Relaxed point defects in CuTaPd2 (P4/mmm)

Each is one defect in a periodic cell, named by the atoms that it adds and removes. Nearby atoms may have rearranged, and its site needn't be the most stable one. Unless it was free, the lattice is the bulk crystal's, which may come from another functional.

One Cu vacancy (Cu15Pd32Ta16), relaxed in r2SCAN:
63
Lattice="-5.6887 -5.6887 7.2571 -5.6887 5.6887 7.2571 -22.7549 0 14.5143" pbc="T T T"
Ta -2.844 -2.844 3.629
Ta -5.689 0 3.629
Ta -2.838 0 3.594
Ta -2.844 2.844 3.629
Pd -7.124 -1.414 5.556
Pd -7.124 1.414 5.556
Cu -8.552 -2.826 7.257
Cu -5.689 -2.781 7.257
Cu -11.377 0 7.257
Cu -8.562 0 7.257
Cu -5.689 0 7.257
Cu -8.552 2.826 7.257
Cu -5.689 2.781 7.257
Pd -7.107 -4.271 8.909
Pd -7.107 4.271 8.909
Pd -9.964 -1.414 8.981
Pd -7.124 -1.414 8.958
Pd -9.964 1.414 8.981
Pd -7.124 1.414 8.958
Ta -14.222 -2.844 10.886
Ta -11.377 -2.838 10.92
Ta -17.066 0 10.886
Ta -14.215 0 10.92
Ta -11.377 0 10.935
Ta -14.222 2.844 10.886
Ta -11.377 2.838 10.92
Pd -15.653 -4.275 12.791
Pd -18.48 -1.435 12.814
Pd -15.653 -1.435 12.814
Pd -18.48 1.435 12.814
Pd -15.653 1.435 12.814
Pd -15.653 4.275 12.791
Pd -12.795 -1.418 12.862
Pd -12.795 1.418 12.862
Cu -19.892 -2.863 14.514
Cu -17.066 -2.873 14.514
Cu -19.847 0 14.514
Cu -17.066 0 14.514
Cu -14.285 0 14.514
Cu -19.892 2.863 14.514
Cu -17.066 2.873 14.514
Pd -18.48 -4.275 16.238
Pd -21.337 -1.418 16.166
Pd -18.48 -1.435 16.215
Pd -15.653 -1.435 16.215
Pd -21.337 1.418 16.166
Pd -18.48 1.435 16.215
Pd -15.653 1.435 16.215
Pd -18.48 4.275 16.238
Ta -22.755 -2.838 18.108
Ta -22.755 0 18.094
Ta -19.917 0 18.108
Ta -22.755 2.838 18.108
Pd -24.169 -1.414 20.048
Pd -24.169 1.414 20.048
Pd -27.026 -4.271 20.119
Pd -27.008 -1.414 20.071
Pd -27.008 1.414 20.071
Pd -27.026 4.271 20.119
Cu -25.571 0 21.771
Pd -27.008 -1.414 23.472
Pd -27.008 1.414 23.472
Ta -31.295 0 25.434
